Relaxed crystal structures

HfNiGe (Pnma), no spin, relaxed in r2SCAN:
{"group": "Pnma", "cell": {"a": 6.49, "b": 3.848, "c": 7.27}, "sites": [["Hf", "4c", 0.0184, 0.25, 0.6901], ["Ni", "4c", 0.139, 0.25, 0.0623], ["Ge", "4c", 0.7653, 0.25, 0.1149]]}

Ca2Pd3Ge4 (Cmce), relaxed in r2SCAN:
{"group": "Cmce", "cell": {"a": 5.749, "b": 15.301, "c": 7.507}, "sites": [["Ca", "8f", 0, 0.107, 0.4047], ["Pd", "4a", 0, 0, 0], ["Pd", "8e", 0.25, 0.2724, 0.25], ["Ge", "8e", 0.25, 0.4368, 0.25], ["Ge", "8f", 0, 0.1824, 0.0224]]}

La2Ir3Ge4 (Cmcm), relaxed in r2SCAN:
{"group": "Cmcm", "cell": {"a": 4.343, "b": 37.62, "c": 4.321}, "sites": [["La", "4c", 0, 0.0505, 0.25], ["La", "4c", 0, 0.3189, 0.25], ["Ir", "4c", 0, 0.4169, 0.25], ["Ir", "4c", 0, 0.1499, 0.25], ["Ir", "4c", 0, 0.75, 0.25], ["Ge", "4c", 0, 0.4812, 0.25], ["Ge", "4c", 0, 0.6161, 0.25], ["Ge", "4c", 0, 0.884, 0.25], ["Ge", "4c", 0, 0.2156, 0.25]]}

La2Ga3Ge4 (Cmce), relaxed in r2SCAN:
{"group": "Cmce", "cell": {"a": 6.181, "b": 15.129, "c": 8.172}, "sites": [["La", "8f", 0, 0.1167, 0.4214], ["Ga", "4a", 0, 0, 0], ["Ga", "8e", 0.25, 0.2853, 0.25], ["Ge", "8e", 0.25, 0.4517, 0.25], ["Ge", "8f", 0, 0.1883, 0.0592]]}

Pd3Cu2Ge4 (P63/mmc), relaxed in r2SCAN:
{"group": "P6_3/mmc", "cell": {"a": 7.751, "c": 5.462}, "sites": [["Cu", "2a", 0, 0, 0], ["Cu", "2c", "1/3", "2/3", 0.25], ["Pd", "6g", 0.5, 0, 0], ["Ge", "2d", "1/3", "2/3", 0.75], ["Ge", "6h", 0.1544, 0.3088, 0.25]]}

Th2Pd3Ge4 (Cmcm), relaxed in r2SCAN:
{"group": "Cmcm", "cell": {"a": 4.336, "b": 37.22, "c": 4.371}, "sites": [["Th", "4c", 0, 0.0485, 0.25], ["Th", "4c", 0, 0.3163, 0.25], ["Pd", "4c", 0, 0.4186, 0.25], ["Pd", "4c", 0, 0.1485, 0.25], ["Pd", "4c", 0, 0.7503, 0.25], ["Ge", "4c", 0, 0.484, 0.25], ["Ge", "4c", 0, 0.6153, 0.25], ["Ge", "4c", 0, 0.8848, 0.25], ["Ge", "4c", 0, 0.2144, 0.25]]}

Pa2Pd3Ge4 (P-1), relaxed in r2SCAN:
{"group": "P-1", "cell": {"a": 4.256, "b": 4.381, "c": 18.396, "alpha": 89.47, "beta": 83.81, "gamma": 89.47}, "sites": [["Pa", "2i", 0.0459, 0.2473, 0.4024], ["Pa", "2i", 0.3177, 0.2524, 0.8667], ["Pd", "2i", 0.2015, 0.2422, 0.203], ["Pd", "2i", 0.2621, 0.7531, 0.0032], ["Pd", "2i", 0.49, 0.2506, 0.6601], ["Ge", "2i", 0.0596, 0.742, 0.266], ["Ge", "2i", 0.203, 0.2508, 0.0721], ["Ge", "2i", 0.3446, 0.7506, 0.7256], ["Ge", "2i", 0.4369, 0.2491, 0.5301]]}

Y2Pd3Ge4 (Cmcm), no spin, relaxed in r2SCAN:
{"group": "Cmcm", "cell": {"a": 4.176, "b": 38.157, "c": 4.26}, "sites": [["Y", "4c", 0, 0.0475, 0.25], ["Y", "4c", 0, 0.3178, 0.25], ["Pd", "4c", 0, 0.1511, 0.25], ["Pd", "4c", 0, 0.4207, 0.25], ["Pd", "4c", 0, 0.7506, 0.25], ["Ge", "4c", 0, 0.2145, 0.25], ["Ge", "4c", 0, 0.4837, 0.25], ["Ge", "4c", 0, 0.6146, 0.25], ["Ge", "4c", 0, 0.884, 0.25]]}

Th2Pd3Ge4 (Cmcm), relaxed in r2SCAN:
{"group": "Cmcm", "cell": {"a": 4.29, "b": 37.786, "c": 4.338}, "sites": [["Th", "4c", 0, 0.0477, 0.25], ["Th", "4c", 0, 0.3168, 0.25], ["Pd", "4c", 0, 0.7504, 0.25], ["Pd", "4c", 0, 0.6153, 0.25], ["Pd", "4c", 0, 0.8854, 0.25], ["Ge", "4c", 0, 0.4186, 0.25], ["Ge", "4c", 0, 0.15, 0.25], ["Ge", "4c", 0, 0.4837, 0.25], ["Ge", "4c", 0, 0.215, 0.25]]}

Th2Pd3Ge4 (Amm2), relaxed in r2SCAN:
{"group": "Amm2", "cell": {"a": 4.365, "b": 4.314, "c": 37.424}, "sites": [["Th", "2a", 0, 0, 0.0485], ["Th", "2a", 0, 0, 0.3161], ["Th", "2b", 0.5, 0, 0.9523], ["Th", "2b", 0.5, 0, 0.6832], ["Pd", "2a", 0, 0, 0.7497], ["Pd", "2b", 0.5, 0, 0.2488], ["Pd", "2a", 0, 0, 0.1482], ["Pd", "2b", 0.5, 0, 0.5809], ["Pd", "2a", 0, 0, 0.8852], ["Pd", "2b", 0.5, 0, 0.3846], ["Ge", "2a", 0, 0, 0.6148], ["Ge", "2b", 0.5, 0, 0.1151], ["Ge", "2a", 0, 0, 0.4183], ["Ge", "2b", 0.5, 0, 0.8502], ["Ge", "2a", 0, 0, 0.4842], ["Ge", "2b", 0.5, 0, 0.516], ["Ge", "2a", 0, 0, 0.2138], ["Ge", "2b", 0.5, 0, 0.7843]]}
